Relaxed crystal structures

GaAl3Sb4 (Pmn21), relaxed in r2SCAN+rVV10:
{"group": "Pmn2_1", "cell": {"a": 8.662, "b": 7.499, "c": 7.143}, "sites": [["Ga", "2a", 0, 0.1667, 0], ["Al", "2a", 0, 0.8344, 0.4994], ["Al", "4b", 0.2503, 0.3332, 0.4995], ["Sb", "2a", 0, 0.1676, 0.3719], ["Sb", "2a", 0, 0.8351, 0.8736], ["Sb", "4b", 0.2489, 0.3327, 0.8737]]}

Al4Sb3As (Pmn21), relaxed in r2SCAN+rVV10:
{"group": "Pmn2_1", "cell": {"a": 8.506, "b": 7.36, "c": 7.009}, "sites": [["Al", "2a", 0, 0.1713, 0.02], ["Al", "2a", 0, 0.8542, 0.4924], ["Al", "4b", 0.2377, 0.3265, 0.4924], ["As", "2a", 0, 0.1695, 0.3734], ["Sb", "2a", 0, 0.8386, 0.8731], ["Sb", "4b", 0.2513, 0.3308, 0.8727]]}

GaAl3Sb3As (Pmn21), relaxed in r2SCAN+rVV10:
{"group": "Pmn2_1", "cell": {"a": 8.489, "b": 7.348, "c": 6.998}, "sites": [["Ga", "2a", 0, 0.1719, 0.019], ["Al", "2a", 0, 0.8555, 0.4935], ["Al", "4b", 0.2376, 0.3261, 0.4933], ["As", "2a", 0, 0.1701, 0.373], ["Sb", "2a", 0, 0.8399, 0.8747], ["Sb", "4b", 0.2509, 0.3304, 0.8741]]}

Cu2GaAlTe4 (Pmn21), relaxed in r2SCAN+rVV10:
{"group": "Pmn2_1", "cell": {"a": 8.416, "b": 7.334, "c": 6.987}, "sites": [["Ga", "2a", 0, 0.161, 0], ["Al", "2a", 0, 0.8383, 0.4991], ["Cu", "4b", 0.2501, 0.3291, 0.5054], ["Te", "2a", 0, 0.1756, 0.3778], ["Te", "2a", 0, 0.8242, 0.8763], ["Te", "4b", 0.2501, 0.3431, 0.871]]}

Cu2BeSiTe4 (Pmn21), relaxed in r2SCAN+rVV10:
{"group": "Pmn2_1", "cell": {"a": 8.126, "b": 7.164, "c": 6.795}, "sites": [["Si", "2a", 0, 0.1592, 0], ["Be", "2a", 0, 0.8431, 0.4977], ["Cu", "4b", 0.2507, 0.3282, 0.5068], ["Te", "2a", 0, 0.16, 0.3753], ["Te", "2a", 0, 0.8331, 0.8598], ["Te", "4b", 0.2558, 0.3347, 0.88]]}

Cu2Al2Te3Se (Pmn21), relaxed in r2SCAN+rVV10:
{"group": "Pmn2_1", "cell": {"a": 8.218, "b": 7.214, "c": 6.883}, "sites": [["Cu", "2a", 0, 0.1779, 0.024], ["Cu", "2a", 0, 0.8504, 0.4984], ["Al", "4b", 0.2392, 0.3314, 0.4899], ["Se", "2a", 0, 0.1657, 0.3733], ["Te", "2a", 0, 0.8513, 0.8695], ["Te", "4b", 0.2515, 0.3251, 0.8717]]}

GaAl3Sb2As2 (Pmn21), relaxed in r2SCAN+rVV10:
{"group": "Pmn2_1", "cell": {"a": 8.32, "b": 7.207, "c": 6.861}, "sites": [["Ga", "2a", 0, 0.1801, 0.988], ["Al", "2a", 0, 0.8172, 0.4844], ["Al", "4b", 0.2503, 0.3479, 0.5128], ["Sb", "2a", 0, 0.1695, 0.3725], ["Sb", "2a", 0, 0.8314, 0.8715], ["As", "4b", 0.249, 0.338, 0.8731]]}

CuBe2GaTe4 (Pmn21), relaxed in r2SCAN+rVV10:
{"group": "Pmn2_1", "cell": {"a": 8.196, "b": 7.082, "c": 6.77}, "sites": [["Ga", "2a", 0, 0.172, 0], ["Cu", "2a", 0, 0.835, 0.5038], ["Be", "4b", 0.2502, 0.3376, 0.4982], ["Te", "2a", 0, 0.1775, 0.3886], ["Te", "2a", 0, 0.8201, 0.879], ["Te", "4b", 0.2569, 0.3442, 0.8613]]}
